Relaxed structures: Pm-3m RbAu(110) on P3221 SiO2(01-11)

4 cells of RbAu(110) on 3 of SiO2(01-11), with [1-1-1] along [1-213]; the film is strained by +4.3% and +3.5% in the plane and −2.0% along its normal. The learned potential PET-MAD placed the film on the substrate, for up to three pairs of terminations. DFT then relaxed up to 6 Å on each side of the interface, with the rest of the substrate held and the rest of the film rigid, and the same atoms of each slab alone.

The interface (32 Au, 108 O, 32 Rb and 54 Si atoms), relaxed in r2SCAN+rVV10:
226
Lattice="-2.437 6.8404 0 -12.185 -6.8404 0 0 0 53.76" pbc="T T F"
O -13.514 -1.362 6.57
O -8.64 -1.362 6.57
O -3.766 -1.362 6.57
O -10.377 -3.368 7.369
O -7.94 3.472 7.369
O -3.065 3.472 7.369
Si -9.454 -2.025 7.684
Si -4.58 -2.025 7.684
Si -2.143 4.815 7.684
O -12.298 -5.225 7.834
O -9.861 1.616 7.834
O -4.987 1.616 7.834
Si -10.875 -4.575 8.254
Si -8.438 2.265 8.254
Si -3.564 2.265 8.254
O -12.319 0.99 8.383
O -7.445 0.99 8.383
O -2.571 0.99 8.383
O -10.539 -0.976 8.473
O -5.665 -0.976 8.473
Si -10.815 0.562 8.54
Si -5.941 0.562 8.54
Si -1.067 0.562 8.54
O -3.228 5.864 8.473
O -13.479 -2.534 9.042
O -8.605 -2.534 9.042
O -6.168 4.306 9.042
O -11.085 -4.132 9.815
O -8.648 2.708 9.815
O -3.774 2.708 9.815
O -10.47 0.84 10.485
O -5.596 0.84 10.485
O -0.722 0.84 10.485
Si -13.465 -2.137 10.573
Si -8.591 -2.137 10.573
Si -6.154 4.703 10.573
O -12.473 -0.868 10.857
O -7.599 -0.867 10.857
O -2.725 -0.868 10.857
Si -12.012 -4.604 11.007
Si -9.575 2.236 11.007
Si -4.701 2.236 11.007
O -10.006 -1.704 11.208
O -5.132 -1.704 11.208
O -2.695 5.136 11.208
O -13.042 -3.454 11.436
O -8.168 -3.454 11.436
Si -11.025 -0.511 11.427
Si -6.151 -0.511 11.427
Si -1.277 -0.511 11.427
O -5.731 3.386 11.436
O -11.078 -4.918 12.263
O -8.641 1.922 12.263
O -3.767 1.922 12.263
O -11.078 -0.194 13.003
O -6.204 -0.194 13.003
O -1.33 -0.194 13.003
Si -11.053 -4.657 13.858
Si -8.616 2.183 13.858
Si -3.742 2.183 13.858
O -12.947 -1.725 14.007
O -8.073 -1.725 14.007
O -3.199 -1.725 14.007
O -10.093 -3.396 14.179
O -7.656 3.445 14.179
O -2.782 3.444 14.179
Si -12.012 -0.438 14.294
Si -7.138 -0.438 14.294
Si -2.264 -0.438 14.294
O -12.53 -4.321 14.409
O -10.093 2.519 14.409
O -5.219 2.519 14.409
O -12.947 0.849 14.581
O -8.073 0.849 14.581
O -3.199 0.849 14.581
Si -13.49 -3.06 14.729
Si -8.616 -3.06 14.729
Si -6.179 3.78 14.729
O -11.078 -0.683 15.584
O -6.204 -0.683 15.584
O -1.33 -0.683 15.584
O -13.515 -2.799 16.325
O -8.641 -2.799 16.325
O -6.204 4.042 16.325
Si -11.053 -0.421 17.18
Si -6.179 -0.421 17.18
Si -1.305 -0.421 17.18
O -10.51 -4.33 17.328
O -8.073 2.51 17.328
O -3.199 2.51 17.328
O -10.093 0.84 17.5
O -5.219 0.84 17.5
O -0.345 0.84 17.5
Si -9.575 -3.043 17.615
Si -7.138 3.797 17.615
Si -2.264 3.797 17.615
O -12.53 -0.085 17.73
O -7.656 -0.085 17.73
O -2.782 -0.085 17.73
O -10.51 -1.756 17.902
O -5.636 -1.756 17.902
O -3.199 5.085 17.902
Si -11.053 -5.665 18.051
Si -8.616 1.176 18.051
Si -3.742 1.176 18.051
O -8.641 -3.287 18.906
O -6.204 3.553 18.906
O -1.33 3.553 18.906
O -11.078 -5.403 19.646
O -8.641 1.437 19.646
O -3.767 1.437 19.646
Si -13.492 -3.066 20.517
Si -8.622 -3.066 20.518
Si -6.139 3.933 20.466
O -10.604 -0.155 20.557
O -5.743 -0.033 20.574
O -0.61 -0.133 20.693
O -5.105 5.104 20.743
O -7.631 -1.824 20.824
O -12.549 -1.813 20.863
Si -9.642 1.097 20.88
Si -4.679 1.113 20.911
Si -11.939 -5.631 20.993
O -5.161 -2.605 21.021
O -10.093 -2.711 21.06
O -2.795 4.086 21.067
O -12.974 -4.416 21.199
O -8.07 -4.419 21.207
Si -11.072 -1.462 21.416
Si -6.199 -1.391 21.388
O -5.622 2.534 21.422
Si -3.645 5.415 21.423
O -8.711 0.656 22.115
O -3.687 0.776 22.088
O -11.015 -5.731 22.3
O -6.078 -1.043 22.932
O -11.074 -1.175 22.988
O -3.721 5.703 22.998
Si -5.998 2.766 23.206
O -5.805 4.314 23.411
O -7.495 2.38 23.529
Si -8.508 1.093 23.652
Si -3.522 1.195 23.657
O -2.436 2.351 23.721
Si -10.859 -5.511 23.912
O -7.828 -2.644 23.929
O -5.005 1.805 24
O -9.812 -4.32 24.214
O -12.93 -2.628 24.178
Si -4.77 5.354 24.221
Si -11.87 -1.393 24.423
Si -6.838 -1.401 24.369
O -9.847 1.588 24.352
O -7.83 -0.063 24.522
O -3.193 -0.115 24.494
O -12.836 -0.06 24.574
O -12.256 -5.139 24.652
Si -8.324 -3.937 24.8
Si -1.301 2.819 24.831
O -4.232 4.747 25.542
O -5.941 -1.619 25.617
O -10.981 -1.584 25.692
Rb -6.521 3.551 26.602
Rb -2.377 6.155 26.841
Au -2.372 2.708 26.922
Rb -9.072 -0.348 26.969
Au -8.075 -3.729 27.088
Rb -11.253 -3.628 27.311
Au -11.484 1.35 28.942
Au -4.058 2.71 28.947
Au -8.433 -2.721 29.629
Rb -4.215 -0.772 29.822
Au -3.195 5.09 30.233
Rb -8.732 1.558 30.528
Rb -1.446 1.731 30.545
Rb -11.839 -1.326 30.585
Au -10.542 -4.273 30.89
Au -5.866 2.906 30.93
Au -12.293 -3.281 33.263
Rb -8.638 -3.281 33.263
Rb -13.512 0.139 33.263
Au -9.856 0.139 33.263
Rb -6.201 0.139 33.263
Au -2.545 0.139 33.263
Au -7.419 3.559 33.263
Rb -3.764 3.559 33.263
Au -9.856 -4.991 36.067
Rb -11.075 -1.571 36.067
Au -7.419 -1.571 36.067
Rb -3.764 -1.571 36.067
Rb -8.638 1.849 36.067
Au -4.982 1.849 36.067
Rb -1.327 1.849 36.067
Au -2.545 5.269 36.067
Au -12.293 -3.281 38.871
Rb -8.638 -3.281 38.871
Rb -13.512 0.139 38.871
Au -9.856 0.139 38.871
Rb -6.201 0.139 38.871
Au -2.545 0.139 38.871
Au -7.419 3.559 38.871
Rb -3.764 3.559 38.871
Au -9.856 -4.991 41.675
Rb -11.075 -1.571 41.675
Au -7.419 -1.571 41.675
Rb -3.764 -1.571 41.675
Rb -8.638 1.849 41.675
Au -4.982 1.849 41.675
Rb -1.327 1.849 41.675
Au -2.545 5.269 41.675
Au -12.3 -3.282 44.493
Rb -8.635 -3.281 44.451
Rb -13.509 0.139 44.451
Au -9.863 0.139 44.493
Rb -6.198 0.139 44.451
Au -2.551 0.139 44.493
Au -7.426 3.559 44.493
Rb -3.761 3.559 44.451
Au -9.858 -4.99 47.141
Au -7.421 -1.57 47.141
Au -4.984 1.85 47.141
Au -2.547 5.27 47.141
Rb -11.075 -1.574 47.295
Rb -3.764 -1.574 47.295
Rb -8.638 1.846 47.295
Rb -1.327 1.846 47.295

The strained slab of Pm-3m RbAu(110) alone (32 Au and 32 Rb atoms), relaxed in r2SCAN+rVV10:
64
Lattice="-2.437 6.8404 0 -12.185 -6.8404 0 0 0 33.6" pbc="T T F"
Rb -8.487 -3.406 6.976
Rb -13.35 0.016 6.974
Rb -6.039 0.017 6.978
Rb -3.616 3.438 6.974
Au -12.141 -3.402 7.131
Au -9.705 0.022 7.135
Au -2.39 0.024 7.128
Au -7.26 3.436 7.134
Au -9.702 -5.113 9.771
Rb -10.92 -1.693 9.829
Au -7.271 -1.685 9.767
Rb -3.608 -1.682 9.826
Rb -8.482 1.732 9.831
Au -4.837 1.739 9.771
Rb -1.175 1.731 9.829
Au -2.397 5.156 9.767
Au -12.132 -3.401 12.594
Rb -8.477 -3.401 12.594
Rb -13.351 0.02 12.594
Au -9.695 0.02 12.594
Rb -6.04 0.02 12.594
Au -2.384 0.02 12.594
Au -7.258 3.44 12.594
Rb -3.603 3.44 12.594
Au -9.695 -5.111 15.398
Rb -10.914 -1.69 15.398
Au -7.258 -1.691 15.398
Rb -3.603 -1.69 15.398
Rb -8.477 1.73 15.398
Au -4.821 1.73 15.398
Rb -1.166 1.73 15.398
Au -2.384 5.15 15.398
Au -12.132 -3.401 18.202
Rb -8.477 -3.401 18.202
Rb -13.351 0.02 18.202
Au -9.695 0.02 18.202
Rb -6.04 0.02 18.202
Au -2.384 0.02 18.202
Au -7.258 3.44 18.202
Rb -3.603 3.44 18.202
Au -9.695 -5.111 21.006
Rb -10.914 -1.69 21.006
Au -7.258 -1.691 21.006
Rb -3.603 -1.69 21.006
Rb -8.477 1.73 21.006
Au -4.821 1.73 21.006
Rb -1.166 1.73 21.006
Au -2.384 5.15 21.006
Au -12.138 -3.401 23.824
Rb -8.473 -3.401 23.782
Rb -13.347 0.02 23.782
Au -9.701 0.019 23.824
Rb -6.036 0.02 23.782
Au -2.39 0.019 23.824
Au -7.264 3.439 23.824
Rb -3.599 3.44 23.782
Au -9.697 -5.11 26.472
Au -7.26 -1.689 26.472
Au -4.823 1.731 26.472
Au -2.386 5.151 26.472
Rb -10.914 -1.693 26.626
Rb -3.603 -1.693 26.626
Rb -8.477 1.727 26.626
Rb -1.166 1.727 26.626
